Relaxed structures from a DFT study of F at the (11-21)[1-100] symmetric tilt grain boundary in hcp Ru

They can include metastable forms and reference structures, such as a clean host or a free molecule. Learned potentials proposed many of the starting structures, and made any amorphous part.

A slab (FRu159, net moment 4.9 μB), relaxed in r2SCAN with the first 28 atoms held:
160
Lattice="9.3673 0 0 -4.6836 8.9433 0 0 0 37.85" pbc="T T F"
Ru 1.324 0.808 16.659
Ru 6.008 0.808 16.659
Ru -1.018 5.279 16.659
Ru 3.666 5.279 16.659
Ru -0.171 2.824 17.26
Ru 4.512 2.824 17.26
Ru -2.513 7.295 17.26
Ru 2.17 7.295 17.26
Ru 3.639 0.375 17.881
Ru 8.323 0.375 17.881
Ru 1.298 4.847 17.881
Ru 5.981 4.847 17.881
Ru 2.342 2.521 18.608
Ru 7.025 2.521 18.608
Ru 0 6.993 18.608
Ru 4.683 6.993 18.608
Ru 1.017 0.392 19.326
Ru 5.701 0.392 19.326
Ru -1.324 4.863 19.326
Ru 3.359 4.863 19.326
Ru 0.151 2.844 19.934
Ru 4.834 2.844 19.934
Ru -2.191 7.316 19.934
Ru 2.492 7.316 19.934
Ru 3.34 0.829 20.549
Ru 8.024 0.829 20.549
Ru 0.998 5.301 20.549
Ru 5.682 5.301 20.549
Ru 1.374 4.048 6.497
Ru 6.056 4.047 6.497
Ru -0.969 8.519 6.497
Ru 3.716 8.519 6.497
Ru 2.156 1.637 7.053
Ru 6.84 1.637 7.053
Ru -0.186 6.109 7.053
Ru 4.498 6.109 7.053
Ru -0.954 3.683 7.612
Ru 3.73 3.683 7.612
Ru -3.296 8.154 7.612
Ru 1.388 8.154 7.612
Ru -0.179 1.22 8.223
Ru 4.504 1.22 8.223
Ru -2.521 5.691 8.223
Ru 2.163 5.691 8.223
Ru 1.352 3.259 8.921
Ru 6.036 3.259 8.921
Ru -0.989 7.731 8.921
Ru 3.694 7.731 8.921
Ru 2.14 0.817 9.546
Ru 6.824 0.817 9.546
Ru -0.201 5.289 9.546
Ru 4.482 5.289 9.546
Ru -0.976 2.84 10.2
Ru 3.708 2.84 10.2
Ru -3.318 7.312 10.2
Ru 1.366 7.312 10.2
Ru -0.197 0.406 10.84
Ru 4.486 0.406 10.84
Ru -2.539 4.878 10.84
Ru 2.144 4.878 10.84
Ru 1.364 2.434 11.5
Ru 6.047 2.434 11.5
Ru -0.978 6.905 11.5
Ru 3.705 6.905 11.5
Ru -0.194 4.467 12.13
Ru 4.49 4.467 12.13
Ru -2.536 8.939 12.13
Ru 2.148 8.939 12.13
Ru -0.981 2.031 12.766
Ru 3.703 2.031 12.766
Ru -3.322 6.503 12.766
Ru 1.361 6.503 12.766
Ru 2.146 4.063 13.412
Ru 6.83 4.063 13.412
Ru -0.196 8.534 13.412
Ru 4.488 8.534 13.412
Ru 1.364 1.619 14.065
Ru 6.048 1.619 14.065
Ru -0.978 6.091 14.065
Ru 3.706 6.091 14.065
Ru -0.199 3.651 14.715
Ru 4.484 3.651 14.716
Ru -2.541 8.122 14.716
Ru 2.143 8.122 14.716
Ru 3.701 1.198 15.354
Ru 8.385 1.198 15.355
Ru 1.359 5.67 15.355
Ru 6.043 5.67 15.355
Ru 2.178 3.226 15.995
Ru 6.861 3.226 15.995
Ru -0.164 7.698 15.995
Ru 4.519 7.698 15.995
Ru 2.49 3.248 21.213
Ru 7.173 3.248 21.212
Ru 0.148 7.719 21.212
Ru 4.832 7.718 21.211
Ru -1.381 5.693 21.849
Ru 3.303 5.693 21.849
Ru 0.962 1.222 21.852
Ru 5.645 1.22 21.85
Ru 0.177 3.671 22.486
Ru 4.861 3.671 22.487
Ru -2.163 8.145 22.491
Ru 2.52 8.144 22.487
Ru 3.299 1.641 23.143
Ru 7.982 1.639 23.142
Ru 0.957 6.112 23.14
Ru 5.64 6.113 23.144
Ru 2.518 4.08 23.789
Ru 7.202 4.08 23.786
Ru 0.175 8.553 23.794
Ru 4.857 8.556 23.791
Ru 0.955 2.05 24.439
Ru 5.643 2.053 24.435
Ru -1.382 6.521 24.436
Ru 3.301 6.526 24.434
Ru 2.517 0.019 25.075
Ru 7.197 0.018 25.073
Ru 0.176 4.491 25.077
Ru 4.854 4.49 25.073
Ru 3.3 2.45 25.718
Ru 7.982 2.454 25.71
Ru 0.959 6.93 25.717
Ru 5.644 6.932 25.704
Ru 4.858 0.424 26.35
Ru -2.169 4.891 26.345
Ru 2.519 4.896 26.347
Ru 0.182 0.43 26.38
Ru 0.963 2.87 27.018
Ru 5.631 2.87 27.012
Ru -1.386 7.329 27.008
Ru 3.301 7.343 26.999
Ru 7.201 0.829 27.648
Ru 4.866 5.313 27.641
Ru 2.521 0.838 27.673
Ru 0.185 5.298 27.652
Ru -1.379 3.266 28.274
Ru 3.298 3.275 28.306
Ru -3.726 7.757 28.314
Ru 0.945 7.757 28.315
Ru 0.148 1.248 28.94
Ru -2.171 5.693 28.932
Ru 2.508 5.732 28.918
Ru 4.825 1.261 28.978
Ru 0.964 3.689 29.612
Ru 5.645 3.703 29.605
Ru -1.36 8.116 29.608
Ru 3.314 8.169 29.611
Ru 2.563 1.671 30.22
Ru 7.175 1.665 30.16
Ru 0.209 6.12 30.239
Ru 4.871 6.153 30.212
Ru -1.36 4.072 30.726
Ru 3.3 4.122 30.782
Ru -3.746 8.517 30.808
Ru 0.959 8.553 30.814
Ru 4.913 2.081 31.367
Ru -2.126 6.489 31.356
Ru 2.539 6.518 31.352
F 1.682 1.001 32.083

A slab (FRu159, net moment 4.2 μB), relaxed in r2SCAN with the first 28 atoms held:
160
Lattice="9.3673 0 0 -4.6836 8.9433 0 0 0 37.85" pbc="T T F"
Ru 1.324 0.808 16.659
Ru 6.008 0.808 16.659
Ru -1.018 5.279 16.659
Ru 3.666 5.279 16.659
Ru -0.171 2.824 17.26
Ru 4.512 2.824 17.26
Ru -2.513 7.295 17.26
Ru 2.17 7.295 17.26
Ru 3.639 0.375 17.881
Ru 8.323 0.375 17.881
Ru 1.298 4.847 17.881
Ru 5.981 4.847 17.881
Ru 2.342 2.521 18.608
Ru 7.025 2.521 18.608
Ru 0 6.993 18.608
Ru 4.683 6.993 18.608
Ru 1.017 0.392 19.326
Ru 5.701 0.392 19.326
Ru -1.324 4.863 19.326
Ru 3.359 4.863 19.326
Ru 0.151 2.844 19.934
Ru 4.834 2.844 19.934
Ru -2.191 7.316 19.934
Ru 2.492 7.316 19.934
Ru 3.34 0.829 20.549
Ru 8.024 0.829 20.549
Ru 0.998 5.301 20.549
Ru 5.682 5.301 20.549
Ru 6.048 4.057 6.489
Ru -0.975 8.5 6.492
Ru 3.722 8.525 6.487
Ru 6.836 1.614 7.039
Ru 2.167 1.624 7.079
Ru -0.168 6.08 7.121
Ru 4.487 6.112 7.074
Ru -3.297 8.142 7.617
Ru 1.385 8.142 7.606
Ru -0.999 3.683 7.68
Ru 3.754 3.691 7.665
Ru -0.187 1.236 8.223
Ru 4.508 1.204 8.225
Ru -2.535 5.705 8.237
Ru 2.149 5.693 8.217
Ru 1.336 3.265 8.901
Ru 6.029 3.266 8.89
Ru -0.98 7.706 8.912
Ru 3.687 7.736 8.925
Ru 2.139 0.823 9.533
Ru 6.817 0.816 9.541
Ru -0.197 5.277 9.573
Ru 4.492 5.295 9.563
Ru -0.979 2.84 10.202
Ru 3.709 2.842 10.193
Ru -3.316 7.317 10.205
Ru 1.368 7.307 10.192
Ru -0.196 0.406 10.845
Ru 4.49 0.396 10.838
Ru -2.542 4.881 10.843
Ru 2.149 4.879 10.833
Ru 1.366 2.441 11.472
Ru 6.046 2.435 11.502
Ru -0.981 6.904 11.504
Ru 3.706 6.905 11.501
Ru 2.148 0.003 12.134
Ru -0.194 4.465 12.137
Ru 4.489 4.463 12.135
Ru 2.147 8.939 12.128
Ru -0.983 2.029 12.768
Ru 3.706 2.03 12.765
Ru -3.324 6.504 12.77
Ru 1.363 6.502 12.766
Ru 2.144 4.06 13.408
Ru 6.832 4.063 13.413
Ru -0.194 8.532 13.411
Ru 4.489 8.537 13.411
Ru 1.364 1.622 14.062
Ru 6.048 1.618 14.062
Ru -0.977 6.092 14.067
Ru 3.705 6.091 14.066
Ru -0.2 3.648 14.714
Ru 4.484 3.651 14.716
Ru -2.541 8.123 14.716
Ru 2.143 8.123 14.717
Ru 3.702 1.199 15.352
Ru 8.385 1.198 15.354
Ru 1.359 5.669 15.354
Ru 6.043 5.669 15.355
Ru 2.177 3.226 15.994
Ru 6.861 3.226 15.995
Ru -0.165 7.698 15.995
Ru 4.518 7.699 15.996
Ru 2.49 3.248 21.212
Ru 7.174 3.247 21.213
Ru 0.148 7.719 21.212
Ru 4.832 7.719 21.212
Ru 5.646 1.222 21.85
Ru -1.38 5.692 21.849
Ru 3.304 5.693 21.85
Ru 0.961 1.221 21.851
Ru 0.177 3.672 22.487
Ru 4.861 3.672 22.487
Ru -2.165 8.143 22.486
Ru 2.519 8.143 22.488
Ru 3.299 1.641 23.141
Ru 7.982 1.639 23.142
Ru 0.956 6.112 23.141
Ru 5.64 6.112 23.142
Ru 2.517 4.081 23.79
Ru 7.2 4.081 23.789
Ru 0.175 8.553 23.789
Ru 4.86 8.552 23.793
Ru 0.958 2.052 24.433
Ru 5.641 2.053 24.437
Ru -1.385 6.524 24.436
Ru 3.299 6.525 24.436
Ru 2.515 0.02 25.073
Ru 7.2 0.021 25.079
Ru 0.173 4.491 25.074
Ru 4.856 4.493 25.076
Ru 3.299 2.455 25.717
Ru 7.986 2.455 25.716
Ru 0.959 6.927 25.714
Ru 5.642 6.929 25.718
Ru 4.86 0.423 26.348
Ru 0.177 0.421 26.351
Ru -2.166 4.894 26.354
Ru 2.518 4.898 26.352
Ru 0.953 2.867 27.008
Ru 5.637 2.869 27.008
Ru -1.388 7.345 27.008
Ru 3.298 7.338 27.014
Ru 0.172 5.307 27.643
Ru 2.525 0.836 27.66
Ru 7.21 0.834 27.657
Ru 4.863 5.302 27.652
Ru -1.395 3.274 28.308
Ru 3.311 3.29 28.305
Ru -3.736 7.752 28.314
Ru 0.953 7.755 28.297
Ru 4.854 1.25 28.92
Ru 0.15 1.251 28.94
Ru -2.186 5.72 28.926
Ru 2.512 5.711 28.946
Ru 0.98 3.692 29.548
Ru 5.641 3.673 29.642
Ru -1.366 8.141 29.625
Ru 3.316 8.153 29.62
Ru 2.551 1.619 30.18
Ru 0.196 6.14 30.225
Ru 4.854 6.119 30.243
Ru 7.252 1.691 30.257
Ru -1.359 4.093 30.786
Ru -3.741 8.586 30.793
Ru 0.975 8.555 30.788
Ru 3.236 4.073 30.859
Ru 4.867 1.996 31.353
Ru 0.306 2.159 31.39
Ru -2.175 6.49 31.356
Ru 2.529 6.554 31.359
F 1.82 3.345 32.39

A slab (FRu160, net moment 0.6 μB), relaxed in r2SCAN with the first 28 atoms held:
161
Lattice="9.3673 0 0 -4.6836 8.9433 0 0 0 37.85" pbc="T T F"
Ru 1.324 0.808 16.659
Ru 6.008 0.808 16.659
Ru -1.018 5.279 16.659
Ru 3.666 5.279 16.659
Ru -0.171 2.824 17.26
Ru 4.512 2.824 17.26
Ru -2.513 7.295 17.26
Ru 2.17 7.295 17.26
Ru 3.639 0.375 17.881
Ru 8.323 0.375 17.881
Ru 1.298 4.847 17.881
Ru 5.981 4.847 17.881
Ru 2.342 2.521 18.608
Ru 7.025 2.521 18.608
Ru 0 6.993 18.608
Ru 4.683 6.993 18.608
Ru 1.017 0.392 19.326
Ru 5.701 0.392 19.326
Ru -1.324 4.863 19.326
Ru 3.359 4.863 19.326
Ru 0.151 2.844 19.934
Ru 4.834 2.844 19.934
Ru -2.191 7.316 19.934
Ru 2.492 7.316 19.934
Ru 3.34 0.829 20.549
Ru 8.024 0.829 20.549
Ru 0.998 5.301 20.549
Ru 5.682 5.301 20.549
Ru 1.372 4.048 6.49
Ru 6.055 4.048 6.49
Ru -0.97 8.52 6.49
Ru 3.714 8.52 6.49
Ru 2.156 1.631 7.056
Ru 6.84 1.631 7.056
Ru -0.186 6.103 7.056
Ru 4.498 6.103 7.056
Ru -0.953 3.68 7.614
Ru 3.73 3.68 7.614
Ru -3.295 8.151 7.614
Ru 1.388 8.152 7.614
Ru -0.177 1.22 8.222
Ru 4.507 1.22 8.222
Ru -2.519 5.691 8.222
Ru 2.165 5.691 8.222
Ru 1.351 3.26 8.921
Ru 6.035 3.26 8.921
Ru -0.99 7.732 8.921
Ru 3.693 7.732 8.921
Ru 2.139 0.818 9.546
Ru 6.823 0.818 9.546
Ru -0.202 5.289 9.546
Ru 4.481 5.289 9.546
Ru -0.976 2.84 10.199
Ru 3.708 2.84 10.199
Ru -3.318 7.312 10.199
Ru 1.366 7.312 10.199
Ru -0.197 0.406 10.841
Ru 4.487 0.406 10.841
Ru -2.538 4.878 10.841
Ru 2.145 4.878 10.841
Ru 1.364 2.434 11.499
Ru 6.048 2.434 11.499
Ru -0.978 6.906 11.499
Ru 3.706 6.906 11.499
Ru -0.194 4.467 12.13
Ru 4.49 4.467 12.13
Ru -2.536 8.939 12.13
Ru 2.148 8.939 12.13
Ru -0.98 2.031 12.766
Ru 3.703 2.031 12.766
Ru -3.322 6.503 12.766
Ru 1.361 6.503 12.766
Ru 2.146 4.063 13.412
Ru 6.83 4.063 13.412
Ru -0.196 8.534 13.412
Ru 4.488 8.534 13.412
Ru 1.364 1.62 14.065
Ru 6.048 1.62 14.065
Ru -0.977 6.091 14.065
Ru 3.706 6.091 14.065
Ru -0.199 3.65 14.716
Ru 4.485 3.651 14.716
Ru -2.541 8.122 14.716
Ru 2.143 8.122 14.716
Ru 3.701 1.198 15.354
Ru 8.385 1.198 15.354
Ru 1.359 5.67 15.354
Ru 6.043 5.67 15.354
Ru 2.177 3.226 15.995
Ru 6.861 3.226 15.995
Ru -0.164 7.698 15.995
Ru 4.519 7.698 15.995
Ru 2.49 3.248 21.212
Ru 7.174 3.247 21.212
Ru 0.149 7.719 21.213
Ru 4.831 7.719 21.212
Ru 0.962 1.221 21.849
Ru -1.38 5.692 21.849
Ru 3.303 5.693 21.85
Ru 5.645 1.221 21.85
Ru 0.178 3.672 22.487
Ru 4.861 3.672 22.487
Ru -2.164 8.144 22.487
Ru 2.52 8.144 22.487
Ru 3.298 1.64 23.141
Ru 7.982 1.639 23.142
Ru 0.956 6.113 23.146
Ru 5.64 6.111 23.141
Ru 2.518 4.081 23.789
Ru 7.202 4.081 23.789
Ru 0.174 8.555 23.788
Ru 4.859 8.553 23.79
Ru 0.958 2.053 24.436
Ru 5.641 2.053 24.437
Ru -1.384 6.525 24.435
Ru 3.3 6.524 24.437
Ru 2.515 0.019 25.076
Ru 7.198 0.019 25.074
Ru 0.172 4.489 25.076
Ru 4.857 4.492 25.077
Ru 3.3 2.456 25.715
Ru 7.983 2.454 25.716
Ru 0.959 6.925 25.706
Ru 5.641 6.929 25.717
Ru 0.177 0.423 26.355
Ru 4.86 0.421 26.357
Ru -2.164 4.896 26.35
Ru 2.519 4.896 26.351
Ru 0.958 2.868 27.008
Ru 5.639 2.871 27.01
Ru -1.385 7.34 27.008
Ru 3.294 7.343 27.01
Ru 2.524 0.828 27.649
Ru 7.199 0.828 27.651
Ru 0.181 5.306 27.652
Ru 4.865 5.3 27.654
Ru -1.393 3.279 28.303
Ru 3.295 3.277 28.295
Ru -3.736 7.757 28.309
Ru 0.956 7.756 28.314
Ru 4.857 1.244 28.941
Ru 0.155 1.252 28.932
Ru -2.182 5.732 28.921
Ru 2.506 5.722 28.933
Ru 0.979 3.691 29.627
Ru 5.657 3.682 29.626
Ru -1.37 8.149 29.616
Ru 3.294 8.15 29.633
Ru 2.533 1.662 30.221
Ru 7.234 1.692 30.205
Ru 0.211 6.146 30.227
Ru 4.881 6.149 30.23
Ru -1.367 4.103 30.783
Ru 3.325 4.055 30.784
Ru -3.726 8.57 30.797
Ru 0.933 8.557 30.84
Ru 0.192 2.047 31.361
Ru 4.824 2.052 31.382
Ru -2.161 6.506 31.354
Ru 2.537 6.483 31.367
F 5.437 0.632 32.721

A slab (FRu159, net moment 1.1 μB), relaxed in r2SCAN with the first 28 atoms held:
160
Lattice="9.3673 0 0 -4.6836 8.9433 0 0 0 37.85" pbc="T T F"
Ru 1.324 0.808 16.659
Ru 6.008 0.808 16.659
Ru -1.018 5.279 16.659
Ru 3.666 5.279 16.659
Ru -0.171 2.824 17.26
Ru 4.512 2.824 17.26
Ru -2.513 7.295 17.26
Ru 2.17 7.295 17.26
Ru 3.639 0.375 17.881
Ru 8.323 0.375 17.881
Ru 1.298 4.847 17.881
Ru 5.981 4.847 17.881
Ru 2.342 2.521 18.608
Ru 7.025 2.521 18.608
Ru 0 6.993 18.608
Ru 4.683 6.993 18.608
Ru 1.017 0.392 19.326
Ru 5.701 0.392 19.326
Ru -1.324 4.863 19.326
Ru 3.359 4.863 19.326
Ru 0.151 2.844 19.934
Ru 4.834 2.844 19.934
Ru -2.191 7.316 19.934
Ru 2.492 7.316 19.934
Ru 3.34 0.829 20.549
Ru 8.024 0.829 20.549
Ru 0.998 5.301 20.549
Ru 5.682 5.301 20.549
F 2.928 0.942 5.158
Ru 6.05 4.064 6.483
Ru -0.934 8.521 6.462
Ru 3.713 8.516 6.486
Ru 2.116 1.606 7.033
Ru 6.832 1.61 7.042
Ru -0.177 6.116 7.119
Ru 4.478 6.103 7.083
Ru 1.359 8.142 7.605
Ru -1 3.675 7.677
Ru 3.747 3.695 7.681
Ru -3.307 8.121 7.653
Ru -0.187 1.229 8.232
Ru -2.531 5.7 8.238
Ru 2.141 5.702 8.224
Ru 4.507 1.208 8.251
Ru 1.347 3.244 8.871
Ru 6.027 3.264 8.89
Ru -0.989 7.707 8.917
Ru 3.688 7.74 8.925
Ru 2.144 0.829 9.534
Ru 6.816 0.815 9.535
Ru -0.193 5.279 9.566
Ru 4.49 5.292 9.567
Ru -0.977 2.841 10.197
Ru 3.71 2.84 10.195
Ru -3.313 7.321 10.201
Ru 1.364 7.307 10.195
Ru -0.197 0.407 10.847
Ru 4.485 0.395 10.84
Ru -2.542 4.883 10.843
Ru 2.146 4.881 10.829
Ru 1.365 2.442 11.467
Ru 6.048 2.437 11.501
Ru -0.983 6.902 11.51
Ru 3.704 6.905 11.502
Ru 2.149 0 12.138
Ru -0.193 4.464 12.134
Ru 4.489 4.464 12.136
Ru 2.147 8.939 12.129
Ru -0.982 2.029 12.767
Ru 3.706 2.03 12.767
Ru -3.325 6.503 12.773
Ru 1.363 6.501 12.766
Ru 2.144 4.059 13.406
Ru 6.832 4.063 13.412
Ru -0.193 8.532 13.412
Ru 4.489 8.536 13.412
Ru 1.363 1.623 14.061
Ru 6.047 1.619 14.061
Ru -0.976 6.092 14.063
Ru 3.705 6.092 14.067
Ru -0.2 3.648 14.712
Ru 4.485 3.651 14.717
Ru -2.541 8.125 14.715
Ru 2.143 8.123 14.717
Ru 3.702 1.2 15.351
Ru 8.385 1.198 15.353
Ru 1.358 5.669 15.354
Ru 6.043 5.669 15.356
Ru 2.177 3.227 15.993
Ru 6.861 3.226 15.996
Ru -0.165 7.698 15.995
Ru 4.518 7.698 15.997
Ru 2.49 3.248 21.213
Ru 7.174 3.247 21.212
Ru 0.148 7.719 21.213
Ru 4.832 7.72 21.213
Ru 0.962 1.222 21.851
Ru 5.645 1.222 21.85
Ru -1.38 5.693 21.85
Ru 3.304 5.693 21.85
Ru 0.177 3.672 22.487
Ru 4.861 3.672 22.487
Ru -2.165 8.143 22.487
Ru 2.519 8.143 22.487
Ru 3.299 1.64 23.141
Ru 7.982 1.64 23.141
Ru 0.957 6.112 23.141
Ru 5.64 6.111 23.141
Ru 2.517 4.081 23.789
Ru 7.201 4.081 23.789
Ru 0.175 8.552 23.789
Ru 4.859 8.552 23.789
Ru 0.957 2.053 24.435
Ru 5.641 2.053 24.436
Ru -1.384 6.524 24.435
Ru 3.299 6.524 24.435
Ru 2.515 0.02 25.076
Ru 7.198 0.02 25.076
Ru 0.173 4.492 25.077
Ru 4.857 4.492 25.076
Ru 3.3 2.456 25.716
Ru 7.984 2.456 25.716
Ru 0.958 6.927 25.716
Ru 5.642 6.927 25.716
Ru 0.176 0.423 26.353
Ru 4.86 0.423 26.353
Ru -2.165 4.895 26.353
Ru 2.518 4.895 26.353
Ru 0.955 2.869 27.009
Ru 5.639 2.869 27.009
Ru -1.387 7.341 27.009
Ru 3.297 7.341 27.009
Ru 2.519 0.831 27.65
Ru 7.203 0.831 27.65
Ru 0.177 5.302 27.65
Ru 4.861 5.302 27.65
Ru -1.389 3.279 28.305
Ru 3.294 3.279 28.305
Ru -3.731 7.75 28.305
Ru 0.953 7.75 28.305
Ru 0.164 1.25 28.927
Ru 4.847 1.25 28.927
Ru -2.178 5.722 28.927
Ru 2.505 5.722 28.927
Ru 0.975 3.682 29.624
Ru 5.659 3.682 29.624
Ru -1.367 8.153 29.624
Ru 3.317 8.153 29.624
Ru 2.54 1.671 30.235
Ru 7.223 1.671 30.235
Ru 0.198 6.142 30.235
Ru 4.882 6.142 30.235
Ru -1.376 4.094 30.794
Ru 3.307 4.093 30.794
Ru -3.718 8.565 30.794
Ru 0.965 8.565 30.794
Ru 0.182 2.041 31.36
Ru 4.866 2.041 31.36
Ru -2.16 6.513 31.36
Ru 2.524 6.513 31.36
